Relaxed surfaces of La2Ga2Ni (Cmcm)

Miller indices refer to the conventional cell with roughly a = 4.6 Å, b = 23.3 Å, c = 4.4 Å. A slab's termination, or an adsorbate's site, needn't be the most stable one. Unless it was free, the lattice is the bulk crystal's, which may come from another functional.

A (150) slab (16 Ga, 16 La and 8 Ni atoms), relaxed in r2SCAN with the first 16 atoms held:
40
Lattice="4.3527 0 0 0 16.3594 0 0 0 28.135" pbc="T T F"
Ni 1.088 1.899 12.044
Ga 1.088 8.477 12.011
La 1.088 5.112 12.102
La 3.265 10.986 12.761
Ni 3.265 14.199 12.819
Ga 3.265 7.621 12.853
Ga 1.088 13.458 13.548
La 1.088 0.143 13.772
La 3.265 2.815 14.363
Ga 3.265 5.859 14.587
Ni 1.088 5.119 15.316
Ga 1.088 11.696 15.282
La 1.088 8.331 15.374
La 3.265 14.206 16.033
Ni 3.265 1.059 16.091
Ga 3.265 10.841 16.124
La 3.265 12.53 7.859
Ga 3.265 15.661 8.088
Ni 1.088 14.74 8.518
Ga 1.088 5.495 8.917
La 1.088 1.887 9.039
Ga 3.265 4.399 9.519
La 3.265 7.731 9.546
Ni 3.265 11.131 9.806
Ga 1.088 10.13 9.949
La 1.088 13.187 10.543
La 3.265 15.846 11.071
Ga 3.265 2.599 11.312
Ga 1.088 0.359 16.823
La 1.088 3.471 17.064
La 3.265 6.131 17.592
Ga 3.265 9.188 18.186
Ni 1.088 8.186 18.329
La 1.088 11.586 18.589
Ga 1.088 14.919 18.616
La 3.265 1.071 19.096
Ga 3.265 13.823 19.218
Ni 3.265 4.578 19.617
Ga 1.088 3.657 20.047
La 1.088 6.787 20.276

A (100) slab (20 Ga, 20 La and 10 Ni atoms), relaxed in r2SCAN:
50
Lattice="4.3527 0 0 0 23.32 0 0 0 24.82" pbc="T T F"
La 3.265 5.278 7.526
La 1.088 18.042 7.526
Ga 1.088 8.391 7.983
Ga 3.265 14.929 7.983
La 1.088 1.688 8.067
La 3.265 21.631 8.067
Ga 1.088 10.999 8.18
Ga 3.265 12.321 8.18
Ni 3.265 7.489 8.391
Ni 1.088 15.831 8.391
Ni 1.088 3.944 9.258
Ni 3.265 19.376 9.258
Ga 3.265 3.154 9.957
Ga 1.088 20.166 9.957
La 3.265 9.765 10.135
La 1.088 13.555 10.135
La 1.088 6.35 10.214
La 3.265 16.97 10.214
Ga 3.265 0.644 10.291
Ga 1.088 22.676 10.291
La 1.088 1.956 12.41
La 3.265 4.999 12.41
Ni 3.265 7.465 12.41
Ga 1.088 8.544 12.41
Ga 1.088 11.043 12.41
Ga 3.265 12.277 12.41
Ga 3.265 14.776 12.41
Ni 1.088 15.855 12.41
La 1.088 18.321 12.41
La 3.265 21.364 12.41
Ga 3.265 0.644 14.529
Ga 1.088 22.676 14.529
La 1.088 6.35 14.606
La 3.265 16.97 14.606
La 3.265 9.765 14.685
La 1.088 13.555 14.685
Ga 3.265 3.154 14.863
Ga 1.088 20.166 14.863
Ni 1.088 3.944 15.562
Ni 3.265 19.376 15.562
Ni 3.265 7.489 16.429
Ni 1.088 15.831 16.429
Ga 1.088 10.999 16.64
Ga 3.265 12.321 16.64
La 1.088 1.688 16.753
Ga 1.088 8.391 16.837
Ga 3.265 14.929 16.837
La 3.265 21.631 16.753
La 3.265 5.278 17.294
La 1.088 18.042 17.294

A (110) slab (12 Ga, 12 La and 6 Ni atoms), relaxed in r2SCAN with the first 10 atoms held:
30
Lattice="4.3527 0 0 0 11.8837 0 0 0 28.4315" pbc="T T F"
La 1.088 10.943 12.324
La 3.265 7.781 12.946
Ni 3.265 5.364 13.422
Ga 1.088 4.344 13.622
Ga 1.088 1.918 14.1
Ga 3.265 0.741 14.332
Ga 3.265 10.199 14.809
Ni 1.088 9.179 15.01
La 1.088 6.762 15.485
La 3.265 3.6 16.108
La 1.088 10.131 8.143
La 3.265 6.652 8.202
Ga 1.088 3.636 9.087
Ni 3.265 4.568 9.383
Ga 1.088 1.128 9.741
Ni 1.088 8.216 9.864
Ga 3.265 11.739 9.869
Ga 3.265 9.206 10.219
La 1.088 5.965 11.007
La 3.265 2.684 11.597
La 1.088 11.859 16.835
La 3.265 8.578 17.425
Ga 1.088 5.337 18.212
Ga 1.088 2.804 18.563
Ni 3.265 6.327 18.568
Ga 3.265 1.531 18.691
Ni 1.088 9.975 19.049
Ga 3.265 10.907 19.345
La 1.088 7.891 20.23
La 3.265 4.412 20.289
